Relaxed surfaces of Ba2PtAl (R3m)

Miller indices refer to the conventional cell with roughly a = 4.5 Å, c = 26.6 Å. A slab's termination, or an adsorbate's site, needn't be the most stable one. Unless it was free, the lattice is the bulk crystal's, which may come from another functional.

A (0001) slab (1 Al, 2 Ba and 1 Pt atoms), relaxed in RPBE:
4
Lattice="4.4286 0 0 -2.2143 3.8353 0 0 0 20.35" pbc="T T F"
Ba 0 0 7.944
Pt 2.214 1.278 10.176
Al 0 2.557 10.175
Ba 0 0 12.407

A (0001) slab with C added as an adsorbate (3 Al, 6 Ba, 1 C and 3 Pt atoms), relaxed in RPBE with the first 9 atoms held:
13
Lattice="0 7.6705 0 -6.6429 3.8353 0 0 0 20.35" pbc="T T F"
Ba 0 0 6.694
Ba -2.214 3.835 6.694
Ba -4.429 7.671 6.694
Pt -2.214 1.278 8.926
Al -4.429 2.557 8.925
Al 0 2.557 8.925
Pt -4.429 5.114 8.926
Pt 0 5.114 8.926
Al -2.214 6.392 8.925
C -2.214 6.392 10.911
Ba -2.214 3.879 11.364
Ba -4.39 7.648 11.364
Ba -0.038 7.648 11.364

A (0001) slab with C added as an adsorbate (3 Al, 6 Ba, 1 C and 3 Pt atoms), relaxed in RPBE with the first 9 atoms held:
13
Lattice="0 7.6705 0 -6.6429 3.8353 0 0 0 20.35" pbc="T T F"
Ba 0 0 6.694
Ba -2.214 3.835 6.694
Ba -4.429 7.671 6.694
Pt -2.214 1.278 8.926
Al -4.429 2.557 8.925
Al 0 2.557 8.925
Pt -4.429 5.114 8.926
Pt 0 5.114 8.926
Al -2.214 6.392 8.925
C -2.214 7.684 10.484
Ba -2.214 3.862 11.168
Ba -4.553 7.596 11.413
Ba -6.519 11.431 11.413

A (0001) slab with CH3 added as an adsorbate (3 Al, 6 Ba, 1 C, 3 H and 3 Pt atoms), relaxed in RPBE with the first 9 atoms held:
16
Lattice="0 7.6705 0 -6.6429 3.8353 0 0 0 20.35" pbc="T T F"
Ba 0 0 6.694
Ba -2.214 3.835 6.694
Ba -4.429 7.671 6.694
Pt -2.214 1.278 8.926
Al -4.429 2.557 8.925
Al 0 2.557 8.925
Pt -4.429 5.114 8.926
Pt 0 5.114 8.926
Al -2.214 6.392 8.925
Ba -0.001 0.12 11.246
Ba -2.113 3.778 11.245
Ba -4.533 7.612 11.246
C -0.01 2.552 13.095
H -0.893 2.043 13.549
H -0.015 3.557 13.578
H -5.786 5.875 13.574

A (0001) slab with CH3 added as an adsorbate (3 Al, 6 Ba, 1 C, 3 H and 3 Pt atoms), relaxed in RPBE with the first 9 atoms held:
16
Lattice="0 7.6705 0 -6.6429 3.8353 0 0 0 20.35" pbc="T T F"
Ba 0 0 6.694
Ba -2.214 3.835 6.694
Ba -4.429 7.671 6.694
Pt -2.214 1.278 8.926
Al -4.429 2.557 8.925
Al 0 2.557 8.925
Pt -4.429 5.114 8.926
Pt 0 5.114 8.926
Al -2.214 6.392 8.925
Ba -2.214 3.676 11.259
Ba -4.293 7.748 11.259
Ba -0.136 7.748 11.259
C -2.214 8.945 13.201
H -1.34 1.779 13.676
H -2.214 7.935 13.674
H -3.089 9.449 13.676

A (0001) slab with H added as an adsorbate (3 Al, 6 Ba, 1 H and 3 Pt atoms), relaxed in RPBE with the first 9 atoms held:
13
Lattice="0 7.6705 0 -6.6429 3.8353 0 0 0 20.35" pbc="T T F"
Ba 0 0 6.694
Ba -2.214 3.835 6.694
Ba -4.429 7.671 6.694
Pt -2.214 1.278 8.926
Al -4.429 2.557 8.925
Al 0 2.557 8.925
Pt -4.429 5.114 8.926
Pt 0 5.114 8.926
Al -2.214 6.392 8.925
Ba -0.128 0.074 11.272
Ba -2.214 3.687 11.272
Ba -4.3 7.745 11.272
H -2.214 1.278 12.51

A (0001) slab with H added as an adsorbate (3 Al, 6 Ba, 1 H and 3 Pt atoms), relaxed in RPBE with the first 9 atoms held:
13
Lattice="0 7.6705 0 -6.6429 3.8353 0 0 0 20.35" pbc="T T F"
Ba 0 0 6.694
Ba -2.214 3.835 6.694
Ba -4.429 7.671 6.694
Pt -2.214 1.278 8.926
Al -4.429 2.557 8.925
Al 0 2.557 8.925
Pt -4.429 5.114 8.926
Pt 0 5.114 8.926
Al -2.214 6.392 8.925
H -4.429 2.557 10.82
Ba -6.596 3.808 11.161
Ba -2.261 3.808 11.161
Ba -4.429 7.725 11.161

A (0001) slab with O added as an adsorbate (3 Al, 6 Ba, 1 O and 3 Pt atoms), relaxed in RPBE with the first 9 atoms held:
13
Lattice="0 7.6705 0 -6.6429 3.8353 0 0 0 20.35" pbc="T T F"
Ba 0 0 6.694
Ba -2.214 3.835 6.694
Ba -4.429 7.671 6.694
Pt -2.214 1.278 8.926
Al -4.429 2.557 8.925
Al 0 2.557 8.925
Pt -4.429 5.114 8.926
Pt 0 5.114 8.926
Al -2.214 6.392 8.925
O -2.217 6.394 10.904
Ba -2.222 3.93 11.246
Ba -4.351 7.626 11.24
Ba -0.086 7.63 11.246

A (0001) slab with O added as an adsorbate (3 Al, 6 Ba, 1 O and 3 Pt atoms), relaxed in RPBE with the first 9 atoms held:
13
Lattice="0 7.6705 0 -6.6429 3.8353 0 0 0 20.35" pbc="T T F"
Ba 0 0 6.694
Ba -2.214 3.835 6.694
Ba -4.429 7.671 6.694
Pt -2.214 1.278 8.926
Al -4.429 2.557 8.925
Al 0 2.557 8.925
Pt -4.429 5.114 8.926
Pt 0 5.114 8.926
Al -2.214 6.392 8.925
Ba 0 0.201 11.38
Ba -2.04 3.733 11.38
Ba -4.603 7.569 11.38
O 0 2.555 11.931

A (0001) slab with O2H added as an adsorbate (3 Al, 6 Ba, 1 H, 2 O and 3 Pt atoms), relaxed in RPBE with the first 9 atoms held:
15
Lattice="0 7.6705 0 -6.6429 3.8353 0 0 0 20.35" pbc="T T F"
Ba 0 0 6.694
Ba -2.214 3.835 6.694
Ba -4.429 7.671 6.694
Pt -2.214 1.278 8.926
Al -4.429 2.557 8.925
Al 0 2.557 8.925
Pt -4.429 5.114 8.926
Pt 0 5.114 8.926
Al -2.214 6.392 8.925
O -4.362 2.595 10.847
Ba -2.19 3.849 11.328
Ba -4.593 7.854 11.404
Ba -6.566 11.272 11.404
O -0.145 5.03 12.744
H -0.157 5.024 13.715

A (0001) slab with S added as an adsorbate (3 Al, 6 Ba, 3 Pt and 1 S atoms), relaxed in RPBE with the first 9 atoms held:
13
Lattice="0 7.6705 0 -6.6429 3.8353 0 0 0 20.35" pbc="T T F"
Ba 0 0 6.694
Ba -2.214 3.835 6.694
Ba -4.429 7.671 6.694
Pt -2.214 1.278 8.926
Al -4.429 2.557 8.925
Al 0 2.557 8.925
Pt -4.429 5.114 8.926
Pt 0 5.114 8.926
Al -2.214 6.392 8.925
Ba -2.217 3.895 11.348
Ba -4.38 7.643 11.347
Ba -0.053 7.643 11.348
S -2.217 6.393 12.928

A (0001) slab with S added as an adsorbate (3 Al, 6 Ba, 3 Pt and 1 S atoms), relaxed in RPBE with the first 9 atoms held:
13
Lattice="0 7.6705 0 -6.6429 3.8353 0 0 0 20.35" pbc="T T F"
Ba 0 0 6.694
Ba -2.214 3.835 6.694
Ba -4.429 7.671 6.694
Pt -2.214 1.278 8.926
Al -4.429 2.557 8.925
Al 0 2.557 8.925
Pt -4.429 5.114 8.926
Pt 0 5.114 8.926
Al -2.214 6.392 8.925
Ba -0.107 0.063 11.37
Ba -2.214 3.713 11.368
Ba -4.321 7.734 11.37
S -2.214 1.281 13.073

A (0001) slab with CO added as an adsorbate (3 Al, 6 Ba, 1 C, 1 O and 3 Pt atoms), relaxed in RPBE with the first 9 atoms held:
14
Lattice="0 7.6705 0 -6.6429 3.8353 0 0 0 20.35" pbc="T T F"
Ba 0 0 6.694
Ba -2.214 3.835 6.694
Ba -4.429 7.671 6.694
Pt -2.214 1.278 8.926
Al -4.429 2.557 8.925
Al 0 2.557 8.925
Pt -4.429 5.114 8.926
Pt 0 5.114 8.926
Al -2.214 6.392 8.925
Ba -0.063 0.037 11.2
Ba -2.214 3.762 11.2
Ba -4.365 7.707 11.2
C -2.214 1.278 13.235
O -2.214 1.278 14.415

A (0001) slab with CO added as an adsorbate (3 Al, 6 Ba, 1 C, 1 O and 3 Pt atoms), relaxed in RPBE with the first 9 atoms held:
14
Lattice="0 7.6705 0 -6.6429 3.8353 0 0 0 20.35" pbc="T T F"
Ba 0 0 6.694
Ba -2.214 3.835 6.694
Ba -4.429 7.671 6.694
Pt -2.214 1.278 8.926
Al -4.429 2.557 8.925
Al 0 2.557 8.925
Pt -4.429 5.114 8.926
Pt 0 5.114 8.926
Al -2.214 6.392 8.925
Ba -0.001 7.628 11.223
Ba -4.466 7.691 11.222
Ba -2.159 3.867 11.269
C -0.14 5.033 12.87
O -5.825 9.421 13.365

A (0001) slab with N added as an adsorbate (3 Al, 6 Ba, 1 N and 3 Pt atoms), relaxed in RPBE with the first 9 atoms held:
13
Lattice="0 7.6705 0 -6.6429 3.8353 0 0 0 20.35" pbc="T T F"
Ba 0 0 6.694
Ba -2.214 3.835 6.694
Ba -4.429 7.671 6.694
Pt -2.214 1.278 8.926
Al -4.429 2.557 8.925
Al 0 2.557 8.925
Pt -4.429 5.114 8.926
Pt 0 5.114 8.926
Al -2.214 6.392 8.925
N -2.214 6.392 10.867
Ba -2.214 3.956 11.312
Ba -4.324 7.61 11.312
Ba -0.104 7.61 11.312

A (0001) slab (2 Al, 4 Ba and 2 Pt atoms), relaxed in r2SCAN+rVV10 with the first 2 atoms held:
8
Lattice="4.407 0 0 -2.2035 3.8166 0 0 0 29.3286" pbc="T T F"
Ba 0 0 12.464
Ba 0 2.544 16.864
Ba 0 0 8.012
Pt 2.204 1.272 10.13
Al 0 2.544 10.219
Al 2.204 1.272 19.11
Pt 0 0 19.198
Ba 0 2.544 21.315
